Relaxed structures: Fddd BaAu2P4(001) on F-43m GaAs(110)

3 cells of BaAu2P4(001) on 4 of GaAs(110), with [110] along [001]; the film is strained by +3.7% and +0.1% in the plane and −1.7% along its normal. The learned potential PET-MAD placed the film on the substrate, for up to three pairs of terminations. DFT then relaxed up to 6 Å on each side of the interface, with the rest of the substrate held and the rest of the film rigid, and the same atoms of each slab alone.

The strained slab of Fddd BaAu2P4(001) alone (30 Au, 15 Ba and 60 P atoms), relaxed in r2SCAN+rVV10:
105
Lattice="0 5.6497 0 -15.9798 0 0 0 0 38.4" pbc="T T F"
P -2.176 4.903 6.573
P -5.576 3.485 6.653
Au -6.339 0.051 6.93
P -10.957 1.331 6.897
Au -1.435 2.693 6.948
P -0.728 0.453 7.441
P -7.099 2.286 7.388
Au -11.662 3.501 7.421
P -12.353 0.096 7.878
Ba -8.997 5.051 8.506
Ba -3.924 1.335 8.586
Ba -14.744 3.388 8.569
P -12.414 0.346 10.324
P -1.086 0.492 10.309
P -7.055 2.186 10.31
P -11.776 2.457 10.296
P -1.666 4.014 10.297
P -6.374 4.281 10.336
Au -14.738 0.45 10.533
Au -9.418 2.291 10.454
Au -4.025 4.137 10.464
Au -4.058 1.341 12.16
Au -14.712 3.225 12.16
Au -9.385 5.108 12.16
P -1.708 1.227 12.326
P -6.411 1.441 12.325
P -12.361 3.11 12.326
P -1.084 3.324 12.325
P -7.034 4.993 12.326
P -11.737 5.207 12.325
Ba -14.701 0.4 14.01
Ba -9.374 2.283 14.01
Ba -4.048 4.167 14.01
P -5.829 1.046 15.69
P -2.265 1.627 15.697
P -0.502 2.929 15.69
P -12.918 3.51 15.697
P -11.156 4.812 15.69
P -7.592 5.393 15.697
Au -12.039 1.334 15.867
Au -6.713 3.217 15.867
Au -1.386 5.101 15.867
Au -14.705 0.394 17.524
Au -9.378 2.277 17.524
Au -4.052 4.161 17.524
P -8.49 0.105 17.696
P -4.93 0.688 17.691
P -3.163 1.988 17.696
P -15.584 2.571 17.691
P -13.816 3.871 17.696
P -10.257 4.455 17.691
Ba -12.04 1.337 19.381
Ba -6.714 3.22 19.381
Ba -1.387 5.104 19.381
P -4.37 0.286 21.062
P -9.07 0.499 21.065
P -15.023 2.169 21.062
P -3.743 2.382 21.065
P -9.696 4.052 21.062
P -14.396 4.266 21.065
Au -6.72 0.4 21.23
Au -1.394 2.283 21.23
Au -12.047 4.167 21.23
Au -12.048 1.341 22.903
Au -6.722 3.225 22.903
Au -1.395 5.108 22.903
P -9.697 1.227 23.069
P -14.401 1.441 23.068
P -4.371 3.11 23.069
P -9.074 3.324 23.068
P -15.024 4.993 23.069
P -3.747 5.207 23.068
Ba -6.711 0.4 24.753
Ba -1.384 2.283 24.753
Ba -12.038 4.167 24.753
P -13.819 1.046 26.433
P -10.255 1.627 26.44
P -8.492 2.929 26.433
P -4.929 3.51 26.44
P -3.166 4.812 26.433
P -15.582 5.393 26.44
Au -4.05 1.334 26.61
Au -14.703 3.217 26.61
Au -9.376 5.101 26.61
Au -6.71 0.393 28.233
Au -1.383 2.276 28.233
Au -12.037 4.16 28.233
P -0.574 0.1 28.437
P -12.954 0.641 28.4
P -11.227 1.984 28.437
P -7.627 2.525 28.4
P -5.9 3.867 28.437
P -2.301 4.408 28.4
Ba -3.92 1.03 30.121
Ba -14.573 2.913 30.121
Ba -9.247 4.797 30.121
P -0.561 0.043 31.073
P -11.215 1.926 31.073
P -5.888 3.809 31.073
Au -14.221 0.101 31.602
Au -8.894 1.985 31.602
Au -3.568 3.868 31.602
P -11.892 0.089 31.787
P -6.566 1.972 31.787
P -1.239 3.856 31.787
